Relaxed structures: I4/mmm Bi2O2Se(101) on Pnma YCuS2(100)

2 cells of Bi2O2Se(101) on 2 of YCuS2(100), with [010] along [010]; the film is strained by +1.2% and −2.9% in the plane and +0.8% along its normal. The learned potential PET-MAD placed the film on the substrate, for up to three pairs of terminations. DFT then relaxed up to 6 Å on each side of the interface, with the rest of the substrate held and the rest of the film rigid, and the same atoms of each slab alone.

The interface (24 Bi, 12 Cu, 24 O, 24 S, 12 Se and 12 Y atoms), relaxed in r2SCAN+rVV10:
108
Lattice="3.9301 0 0 0 12.4583 0 0 0 56" pbc="T T F"
S 2.951 4.713 7.34
S 2.951 10.943 7.34
Y 0.985 6.043 8.396
Y 0.985 12.272 8.396
Cu 2.96 3.857 9.444
Cu 2.96 10.087 9.444
S 2.947 1.51 9.547
S 2.947 7.739 9.547
Cu 0.983 2.311 10.671
S 0.985 4.642 10.657
Cu 0.983 8.54 10.671
S 0.985 10.871 10.657
Y 2.949 6.207 11.88
Y 2.949 12.437 11.88
S 0.983 1.491 12.813
S 0.983 7.721 12.813
S 2.948 4.606 14.044
S 2.948 10.835 14.044
Y 0.983 3.086 14.984
Y 0.983 9.316 14.984
Cu 2.948 5.463 16.16
Cu 2.948 11.692 16.16
S 2.948 1.57 16.264
S 2.948 7.799 16.264
S 0.983 4.659 17.292
S 0.983 10.888 17.292
Cu 0.983 0.766 17.396
Cu 0.983 6.995 17.396
Y 2.948 3.143 18.571
Y 2.948 9.372 18.571
S 0.983 1.623 19.512
S 0.983 7.852 19.512
S 2.948 4.738 20.743
S 2.948 10.967 20.743
Y 1.012 0.036 21.67
Y 0.953 6.261 21.694
Cu 2.957 3.896 22.847
Cu 2.995 10.098 22.831
S 3.008 1.571 22.864
S 2.885 7.769 22.919
Cu 1.043 2.418 23.834
Cu 0.927 8.617 23.87
S 1.162 10.955 24.019
S 0.809 4.757 24.119
Y 3.241 0.001 25.321
Y 2.635 6.322 25.44
S 1.263 1.655 25.975
S 0.697 7.978 26.042
O 3.595 11.341 27.15
O 2.164 5.351 27.434
Bi 0.219 3.657 27.59
Bi 1.451 10.187 27.658
Se 2.132 2.329 29.108
Se 3.833 8.475 29.264
Bi 2.071 6.082 29.51
O 0.095 4.925 29.563
O 1.775 11.221 29.747
Bi 3.61 12.304 30.314
Bi 3.913 3.477 31.402
Bi 1.795 9.366 31.496
O 1.987 4.632 31.727
O 3.828 10.732 31.792
Se 2 1.069 32.528
Se 3.881 7.411 32.784
O 3.887 3.998 33.62
O 1.922 10.227 33.62
Bi 1.922 5.179 33.974
Bi 3.887 11.408 33.974
Bi 3.886 2.227 35.14
Bi 1.921 8.457 35.14
O 1.921 3.415 35.493
O 3.886 9.644 35.493
Se 1.921 0.028 36.422
Se 3.886 6.257 36.422
O 3.887 2.855 37.35
O 1.922 9.084 37.35
Bi 1.922 4.036 37.704
Bi 3.887 10.265 37.704
Bi 3.886 1.085 38.87
Bi 1.921 7.314 38.87
O 1.921 2.272 39.223
O 3.886 8.501 39.223
Se 3.886 5.114 40.152
Se 1.921 11.344 40.152
O 3.887 1.712 41.08
O 1.922 7.941 41.08
Bi 1.922 2.893 41.433
Bi 3.887 9.123 41.433
Bi 1.921 6.171 42.6
Bi 3.886 12.4 42.6
O 1.921 1.129 42.953
O 3.886 7.358 42.953
Se 3.886 3.972 43.882
Se 1.921 10.201 43.882
O 3.887 0.619 44.803
O 1.922 6.848 44.803
Bi 1.921 1.873 45.064
Bi 3.886 8.102 45.064
Bi 1.912 5.184 46.517
Bi 3.877 11.413 46.517
O 1.921 0.148 46.705
O 3.885 6.377 46.705
Se 3.907 2.928 47.621
Se 1.942 9.157 47.621
O 1.92 6.02 48.516
O 3.885 12.249 48.516
Bi 1.887 1.006 48.683
Bi 3.852 7.235 48.683

The strained slab of I4/mmm Bi2O2Se(101) alone (24 Bi, 24 O and 12 Se atoms), relaxed in r2SCAN+rVV10:
60
Lattice="3.9301 0 0 0 12.4583 0 0 0 34.56" pbc="T T F"
Bi 3.886 4.093 6.879
Bi 1.901 10.323 6.879
O 1.943 5.315 7.053
O 3.906 11.544 7.053
Se 1.951 2.196 7.914
Se 3.921 8.424 7.915
O 3.909 4.955 8.86
O 1.939 11.184 8.86
Bi 1.932 6.124 9.044
Bi 3.893 12.353 9.046
Bi 3.903 3.225 10.511
Bi 1.93 9.454 10.512
O 1.94 4.475 10.757
O 3.904 10.704 10.756
Se 1.941 1.129 11.715
Se 3.91 7.359 11.717
O 3.905 3.972 12.609
O 1.94 10.201 12.609
Bi 1.94 5.153 12.963
Bi 3.905 11.382 12.963
Bi 3.904 2.202 14.13
Bi 1.939 8.431 14.13
O 1.939 3.389 14.483
O 3.904 9.618 14.483
Se 1.939 0.002 15.411
Se 3.904 6.231 15.411
O 3.905 2.829 16.339
O 1.94 9.059 16.339
Bi 1.94 4.011 16.693
Bi 3.905 10.24 16.693
Bi 3.904 1.059 17.859
Bi 1.939 7.288 17.859
O 1.939 2.246 18.212
O 3.904 8.476 18.212
Se 3.904 5.089 19.141
Se 1.939 11.318 19.141
O 3.905 1.687 20.069
O 1.94 7.916 20.069
Bi 1.94 2.868 20.423
Bi 3.905 9.097 20.423
Bi 1.939 6.146 21.589
Bi 3.904 12.375 21.589
O 1.939 1.104 21.942
O 3.904 7.333 21.942
Se 3.904 3.946 22.871
Se 1.939 10.175 22.871
O 3.905 0.594 23.792
O 1.94 6.823 23.792
Bi 1.939 1.848 24.054
Bi 3.904 8.077 24.054
Bi 1.929 5.159 25.507
Bi 3.894 11.388 25.507
O 1.938 0.122 25.695
O 3.903 6.351 25.695
Se 3.925 2.903 26.61
Se 1.96 9.132 26.61
O 1.938 5.995 27.505
O 3.903 12.224 27.505
Bi 1.905 0.98 27.672
Bi 3.87 7.209 27.672
